Relaxed structures: P4/nmm BaZrN2(001) on P-6m2 InSe(0001)

5 cells of BaZrN2(001) on 6 of InSe(0001), with [100] along [11-20]; the film is strained by +0.5% and −3.3% in the plane and +1.7% along its normal. The learned potential PET-MAD placed the film on the substrate, for up to three pairs of terminations. DFT then relaxed up to 6 Å on each side of the interface, with the rest of the substrate held and the rest of the film rigid, and the same atoms of each slab alone.

The interface (30 Ba, 48 In, 60 N, 48 Se and 30 Zr atoms), relaxed in r2SCAN+rVV10:
216
Lattice="4.026 0 0 0 20.9196 0 0 0 71.68" pbc="T T F"
Se 0.005 0.007 7.247
Se 2.018 3.493 7.247
Se 0.005 6.98 7.247
Se 2.018 10.467 7.247
Se 0.005 13.953 7.247
Se 2.018 17.44 7.247
In 0.005 2.331 8.518
In 2.018 5.817 8.518
In 0.005 9.304 8.518
In 2.018 12.79 8.518
In 0.005 16.277 8.518
In 2.018 19.764 8.518
In 0 2.324 11.308
In 2.013 5.811 11.308
In 0 9.298 11.308
In 2.013 12.784 11.308
In 0 16.271 11.308
In 2.013 19.757 11.308
Se 0 0 12.575
Se 2.013 3.487 12.575
Se 0 6.973 12.575
Se 2.013 10.46 12.575
Se 0 13.946 12.575
Se 2.013 17.433 12.575
Se 2.013 1.162 15.697
Se 0 4.649 15.697
Se 2.013 8.135 15.697
Se 0 11.622 15.697
Se 2.013 15.109 15.697
Se 0 18.595 15.697
In 0 0 16.965
In 2.013 3.487 16.965
In 0 6.973 16.965
In 2.013 10.46 16.965
In 0 13.946 16.965
In 2.013 17.433 16.965
In 0 0 19.753
In 2.013 3.487 19.753
In 0 6.973 19.753
In 2.013 10.46 19.753
In 0 13.946 19.753
In 2.013 17.433 19.753
Se 2.013 1.162 21.021
Se 0 4.649 21.021
Se 2.013 8.135 21.021
Se 0 11.622 21.021
Se 2.013 15.109 21.021
Se 0 18.595 21.021
Se 0 0 24.143
Se 2.013 3.487 24.143
Se 0 6.973 24.143
Se 2.013 10.46 24.143
Se 0 13.946 24.143
Se 2.013 17.433 24.143
In 0 2.324 25.41
In 2.013 5.811 25.41
In 0 9.298 25.41
In 2.013 12.784 25.41
In 0 16.271 25.41
In 2.013 19.757 25.41
In 0 2.324 28.198
In 2.013 5.811 28.198
In 0 9.298 28.198
In 2.013 12.784 28.198
In 0 16.271 28.198
In 2.013 19.757 28.198
Se 0 0 29.466
Se 2.013 3.487 29.466
Se 0 6.973 29.466
Se 2.013 10.46 29.466
Se 0 13.946 29.466
Se 2.013 17.433 29.466
Se 2.013 1.162 32.588
Se 0 4.649 32.588
Se 2.013 8.135 32.588
Se 0 11.622 32.588
Se 2.013 15.109 32.588
Se 0 18.595 32.588
In 2.013 3.481 33.834
In 0 6.968 33.839
In 2.013 10.464 33.842
In 0 13.95 33.841
In 2.013 17.437 33.847
In 0 20.916 33.846
In 2.019 3.466 36.622
In 0.007 6.905 36.627
In 2.025 10.501 36.639
In 0.009 13.95 36.629
In 2.021 17.491 36.641
In 0.007 20.878 36.636
Se 2.019 8.134 37.845
Se 2.02 1.144 37.915
Se 2.021 15.127 37.891
Se 0.005 4.604 37.97
Se 0.012 11.651 37.972
Se 0.007 18.595 38.019
Ba 2.03 3.804 41.075
Ba 2.042 12.188 41.08
Ba 2.004 20.553 41.125
Ba 2.054 7.996 41.235
Ba 2.045 16.359 41.163
N 0.017 1.725 41.539
N 0.009 14.275 41.545
N 0.011 5.895 41.557
N 0.008 10.111 41.557
N 0.015 18.465 41.557
Zr 0.015 1.727 43.521
Zr 0.016 5.893 43.533
Zr 0.016 10.107 43.534
Zr 0.016 14.272 43.526
Zr 0.015 18.465 43.534
N 0.016 3.81 44.23
N 0.015 8 44.2
N 0.016 12.19 44.234
N 0.015 16.368 44.212
N 0.016 20.556 44.218
N 2.028 1.723 44.381
N 2.029 5.907 44.391
N 2.029 10.094 44.392
N 2.029 14.279 44.384
N 2.028 18.462 44.392
Zr 2.029 3.812 45.039
Zr 2.029 8 45.037
Zr 2.029 12.188 45.041
Zr 2.028 16.368 45.037
Zr 2.029 20.556 45.037
N 2.028 3.817 47.043
N 2.028 8.001 47.043
N 2.028 12.185 47.043
N 2.028 16.369 47.043
N 2.028 20.553 47.043
Ba 0.016 1.724 47.255
Ba 0.016 5.908 47.255
Ba 0.016 10.092 47.255
Ba 0.016 14.276 47.255
Ba 0.016 18.46 47.255
Ba 2.029 3.816 49.819
Ba 2.029 8 49.819
Ba 2.029 12.184 49.819
Ba 2.029 16.368 49.819
Ba 2.029 20.552 49.819
N 0.016 1.725 50.031
N 0.016 5.909 50.031
N 0.016 10.092 50.031
N 0.016 14.276 50.031
N 0.016 18.46 50.031
Zr 0.016 1.724 52.032
Zr 0.016 5.908 52.032
Zr 0.016 10.092 52.032
Zr 0.016 14.276 52.032
Zr 0.016 18.46 52.032
N 0.016 3.817 52.706
N 0.016 8.001 52.706
N 0.016 12.184 52.706
N 0.016 16.368 52.706
N 0.016 20.552 52.706
N 2.029 1.724 52.873
N 2.029 5.908 52.873
N 2.029 10.092 52.873
N 2.029 14.276 52.873
N 2.029 18.46 52.873
Zr 2.029 3.816 53.548
Zr 2.029 8 53.548
Zr 2.029 12.184 53.548
Zr 2.029 16.368 53.548
Zr 2.029 20.552 53.548
N 2.028 3.817 55.549
N 2.028 8.001 55.549
N 2.028 12.185 55.549
N 2.028 16.369 55.549
N 2.028 20.553 55.549
Ba 0.016 1.724 55.762
Ba 0.016 5.908 55.762
Ba 0.016 10.092 55.762
Ba 0.016 14.276 55.762
Ba 0.016 18.46 55.762
Ba 2.029 3.816 58.325
Ba 2.029 8 58.325
Ba 2.029 12.184 58.325
Ba 2.029 16.368 58.325
Ba 2.029 20.552 58.325
N 0.016 1.725 58.538
N 0.016 5.909 58.538
N 0.016 10.092 58.538
N 0.016 14.276 58.538
N 0.016 18.46 58.538
Zr 0.017 1.724 60.536
Zr 0.017 5.908 60.536
Zr 0.017 10.092 60.536
Zr 0.017 14.276 60.536
Zr 0.017 18.46 60.536
N 0.019 3.814 61.184
N 0.019 7.997 61.184
N 0.019 12.181 61.184
N 0.019 16.365 61.184
N 0.019 20.549 61.184
N 2.03 1.724 61.376
N 2.03 5.908 61.376
N 2.03 10.092 61.376
N 2.03 14.276 61.376
N 2.03 18.459 61.376
Zr 2.03 3.816 62.04
Zr 2.03 7.999 62.04
Zr 2.03 12.183 62.04
Zr 2.03 16.367 62.04
Zr 2.03 20.551 62.04
N 2.026 3.812 64.023
N 2.026 7.996 64.023
N 2.026 12.18 64.023
N 2.026 16.364 64.023
N 2.026 20.548 64.023
Ba 0.024 1.721 64.413
Ba 0.024 5.905 64.413
Ba 0.024 10.089 64.413
Ba 0.024 14.273 64.413
Ba 0.024 18.457 64.413

The strained slab of P4/nmm BaZrN2(001) alone (30 Ba, 60 N and 30 Zr atoms), relaxed in r2SCAN+rVV10:
120
Lattice="4.026 0 0 0 20.9196 0 0 0 38.4" pbc="T T F"
Ba 2.035 3.817 7.671
Ba 2.035 8.001 7.671
Ba 2.039 12.185 7.671
Ba 2.035 16.369 7.671
Ba 2.035 20.553 7.671
N 0.009 1.728 7.964
N 0.009 5.912 7.964
N 0.009 10.096 7.964
N 0.009 14.28 7.964
N 0.009 18.464 7.964
Zr 0.014 1.727 9.948
Zr 0.014 5.911 9.948
Zr 0.014 10.095 9.948
Zr 0.014 14.279 9.948
Zr 0.014 18.463 9.948
N 0.013 3.819 10.617
N 0.013 8.003 10.617
N 0.013 12.187 10.617
N 0.013 16.371 10.617
N 0.013 20.555 10.617
N 2.026 1.727 10.792
N 2.027 5.911 10.792
N 2.027 10.095 10.792
N 2.027 14.279 10.792
N 2.027 18.463 10.792
Zr 2.026 3.819 11.458
Zr 2.026 8.003 11.457
Zr 2.026 12.187 11.458
Zr 2.026 16.371 11.458
Zr 2.026 20.555 11.458
N 2.025 3.82 13.455
N 2.025 8.004 13.455
N 2.025 12.188 13.455
N 2.025 16.372 13.455
N 2.025 20.555 13.455
Ba 0.012 1.727 13.667
Ba 0.012 5.911 13.667
Ba 0.012 10.095 13.667
Ba 0.012 14.279 13.667
Ba 0.012 18.463 13.667
Ba 2.026 3.819 16.231
Ba 2.026 8.003 16.231
Ba 2.026 12.187 16.231
Ba 2.026 16.371 16.231
Ba 2.026 20.555 16.231
N 0.013 1.728 16.443
N 0.013 5.911 16.443
N 0.013 10.095 16.443
N 0.013 14.279 16.443
N 0.013 18.463 16.443
Zr 0.013 1.727 18.444
Zr 0.013 5.911 18.444
Zr 0.013 10.095 18.444
Zr 0.013 14.279 18.444
Zr 0.013 18.463 18.444
N 0.013 3.819 19.118
N 0.013 8.003 19.118
N 0.013 12.187 19.118
N 0.013 16.371 19.118
N 0.013 20.555 19.118
N 2.026 1.727 19.285
N 2.026 5.911 19.285
N 2.026 10.095 19.285
N 2.026 14.279 19.285
N 2.026 18.463 19.285
Zr 2.026 3.819 19.96
Zr 2.026 8.003 19.96
Zr 2.026 12.187 19.96
Zr 2.026 16.371 19.96
Zr 2.026 20.555 19.96
N 2.025 3.82 21.961
N 2.025 8.004 21.961
N 2.025 12.188 21.961
N 2.025 16.372 21.961
N 2.025 20.555 21.961
Ba 0.012 1.727 22.174
Ba 0.012 5.911 22.174
Ba 0.012 10.095 22.174
Ba 0.012 14.279 22.174
Ba 0.012 18.463 22.174
Ba 2.026 3.819 24.737
Ba 2.026 8.003 24.737
Ba 2.026 12.187 24.737
Ba 2.026 16.371 24.737
Ba 2.026 20.555 24.737
N 0.013 1.728 24.949
N 0.013 5.911 24.949
N 0.013 10.095 24.949
N 0.013 14.279 24.949
N 0.013 18.463 24.949
Zr 0.013 1.727 26.948
Zr 0.013 5.911 26.948
Zr 0.013 10.095 26.948
Zr 0.013 14.279 26.948
Zr 0.013 18.463 26.948
N 0.015 3.816 27.596
N 0.015 8 27.596
N 0.015 12.184 27.596
N 0.015 16.368 27.596
N 0.015 20.552 27.596
N 2.027 1.727 27.787
N 2.027 5.911 27.787
N 2.027 10.094 27.787
N 2.027 14.278 27.787
N 2.027 18.462 27.787
Zr 2.026 3.818 28.451
Zr 2.026 8.002 28.451
Zr 2.026 12.186 28.451
Zr 2.026 16.37 28.451
Zr 2.026 20.554 28.451
N 2.022 3.815 30.435
N 2.022 7.999 30.435
N 2.022 12.183 30.435
N 2.022 16.367 30.435
N 2.022 20.551 30.435
Ba 0.02 1.724 30.825
Ba 0.02 5.908 30.825
Ba 0.02 10.092 30.825
Ba 0.02 14.276 30.825
Ba 0.02 18.46 30.825
